Relaxed crystal structures

Tm3Pd3Ga8 (Immm), relaxed in r2SCAN:
{"group": "Immm", "cell": {"a": 4.155, "b": 9.799, "c": 12.087}, "sites": [["Tm", "2a", 0, 0, 0], ["Tm", "4i", 0, 0, 0.3194], ["Pd", "2d", 0.5, 0, 0.5], ["Pd", "4h", 0, 0.2103, 0.5], ["Ga", "8l", 0, 0.2799, 0.1302], ["Ga", "8l", 0, 0.373, 0.3347]]}

Tm3Pt2Ga9 (Immm), relaxed in r2SCAN:
{"group": "Immm", "cell": {"a": 4.135, "b": 9.943, "c": 12.14}, "sites": [["Tm", "2a", 0, 0, 0], ["Tm", "4i", 0, 0, 0.3235], ["Ga", "2d", 0.5, 0, 0.5], ["Pt", "4h", 0, 0.2256, 0.5], ["Ga", "8l", 0, 0.281, 0.1308], ["Ga", "8l", 0, 0.3763, 0.332]]}

Tm3Pt3Ga8 (Immm), relaxed in r2SCAN:
{"group": "Immm", "cell": {"a": 4.155, "b": 9.889, "c": 12.021}, "sites": [["Tm", "2a", 0, 0, 0], ["Tm", "4i", 0, 0, 0.3245], ["Pt", "2d", 0.5, 0, 0.5], ["Pt", "4h", 0, 0.2134, 0.5], ["Ga", "8l", 0, 0.2799, 0.1308], ["Ga", "8l", 0, 0.3751, 0.333]]}

Y3Pd3Ga8 (Immm), relaxed in r2SCAN:
{"group": "Immm", "cell": {"a": 4.195, "b": 9.808, "c": 12.268}, "sites": [["Y", "2a", 0, 0, 0], ["Y", "4i", 0, 0, 0.3172], ["Pd", "2d", 0.5, 0, 0.5], ["Pd", "4h", 0, 0.2133, 0.5], ["Ga", "8l", 0, 0.2808, 0.1291], ["Ga", "8l", 0, 0.3712, 0.3344]]}

Sm3Pd3Ga8 (Immm), relaxed in r2SCAN:
{"group": "Immm", "cell": {"a": 4.239, "b": 9.812, "c": 12.447}, "sites": [["Sm", "2a", 0, 0, 0], ["Sm", "4i", 0, 0, 0.3169], ["Pd", "2d", 0.5, 0, 0.5], ["Pd", "4h", 0, 0.2154, 0.5], ["Ga", "8l", 0, 0.2805, 0.1287], ["Ga", "8l", 0, 0.37, 0.3344]]}

Tb3Pd3Ga8 (Immm), relaxed in r2SCAN:
{"group": "Immm", "cell": {"a": 4.194, "b": 9.791, "c": 12.294}, "sites": [["Tb", "2a", 0, 0, 0], ["Tb", "4i", 0, 0, 0.3177], ["Pd", "2d", 0.5, 0, 0.5], ["Pd", "4h", 0, 0.2134, 0.5], ["Ga", "8l", 0, 0.2807, 0.1293], ["Ga", "8l", 0, 0.3714, 0.3345]]}

Tb3Pd3Ga8 (Imm2), relaxed in r2SCAN:
{"group": "Imm2", "cell": {"a": 4.333, "b": 12.631, "c": 9.276}, "sites": [["Tb", "2a", 0, 0, 0], ["Tb", "4d", 0, 0.2899, 0.0249], ["Pd", "2a", 0, 0, 0.5159], ["Pd", "4d", 0, 0.3439, 0.3738], ["Ga", "2b", 0, 0.5, 0.2028], ["Ga", "2b", 0, 0.5, 0.8542], ["Ga", "4d", 0, 0.1432, 0.3017], ["Ga", "4d", 0, 0.1478, 0.7341], ["Ga", "4d", 0, 0.3537, 0.6448]]}

Tb3Pd3Ga8 (Cmcm), relaxed in r2SCAN:
{"group": "Cmcm", "cell": {"a": 4.338, "b": 35.737, "c": 6.592}, "sites": [["Tb", "4c", 0, 0.0546, 0.25], ["Tb", "4c", 0, 0.344, 0.25], ["Tb", "4c", 0, 0.7032, 0.25], ["Pd", "4c", 0, 0.6207, 0.25], ["Pd", "4c", 0, 0.906, 0.25], ["Pd", "4c", 0, 0.2626, 0.25], ["Ga", "8f", 0, 0.141, 0.0548], ["Ga", "8f", 0, 0.5758, 0.5494], ["Ga", "8f", 0, 0.7848, 0.0546], ["Ga", "4c", 0, 0.9742, 0.25], ["Ga", "4b", 0, 0.5, 0]]}
